Relaxed point defects in SrTaO3 (Pnma)

Each is one defect in a periodic cell, named by the atoms that it adds and removes. Nearby atoms may have rearranged, and its site needn't be the most stable one. Unless it was free, the lattice is the bulk crystal's, which may come from another functional.

One O vacancy (O47Sr16Ta16), relaxed in r2SCAN:
79
Lattice="11.3601 0 0 -5.6801 8.0824 5.6856 0 16.1649 22.7425" pbc="T T T"
O 0.143 2.032 2.844
O 5.738 2.016 2.753
Sr 2.897 2.086 2.815
Ta 5.7 4.037 2.853
O 7.213 4.02 4.151
O 1.525 4.138 4.159
O 4.361 3.933 4.361
O 10.042 3.949 4.356
O -2.775 6.057 5.608
O 2.93 6.063 5.623
Ta 2.838 4.043 5.678
Ta 8.509 4.035 5.665
Sr 0 6.074 5.657
Ta -2.831 8.078 5.69
Ta 2.862 8.078 5.707
Sr 5.667 6.164 5.826
O 1.388 7.971 7.065
O 7.144 7.976 7.14
O -1.394 8.061 7.081
O 4.221 8.074 7.161
Sr 2.968 6.156 8.529
Ta -0.004 8.077 8.519
Sr 2.995 10.002 8.547
Ta 6.101 8.08 8.947
O 1.463 8.096 9.901
O -1.454 8.183 9.905
O 4.367 8.177 10.081
Ta 8.102 8.077 10.95
Sr -0.137 9.992 11.383
O 2.774 10.098 11.438
O 8.374 10.115 11.367
Sr 5.645 10.158 11.427
O -4.356 12.228 12.69
O 1.323 12.219 12.692
O -1.519 12.125 12.891
O 4.171 12.111 12.882
O 0.05 10.094 14.118
O 5.745 10.096 14.132
Ta 0.007 12.114 14.216
Ta 5.7 12.118 14.225
Sr 2.868 14.072 14.16
O 5.619 14.139 14.297
O 0.014 14.124 14.365
O 1.525 12.005 15.53
O 7.219 12.103 15.517
O 4.368 12.015 15.737
O 10.044 12.015 15.733
O 2.834 14.123 16.904
Ta 8.509 12.12 17.037
O -2.78 14.142 16.972
Sr -0.06 14.084 17.092
Sr 5.516 14.244 17.053
Ta -2.84 16.161 17.06
O 1.29 16.059 18.371
O 7.033 16.061 18.414
O 4.205 16.152 18.517
O -1.548 16.145 18.606
Sr 2.819 14.235 19.748
Sr 2.839 18.081 19.766
Sr 8.502 14.162 19.896
Ta -0.003 16.159 19.899
Ta 5.658 16.161 19.877
Sr -2.831 18.158 19.913
O 1.468 16.173 21.278
O 7.148 16.167 21.272
O -1.357 16.264 21.387
O 4.302 16.263 21.353
Sr 5.708 18.163 22.738
Ta -2.841 20.194 22.734
O 2.78 18.181 22.823
O 8.465 18.175 22.829
Sr 0.008 18.077 22.905
O -4.354 20.294 24.061
O 1.317 20.302 24.054
O -1.516 20.207 24.259
O 4.167 20.236 24.256
Ta 0.008 20.209 25.585
O -0.074 22.229 25.645
O 5.632 22.223 25.674
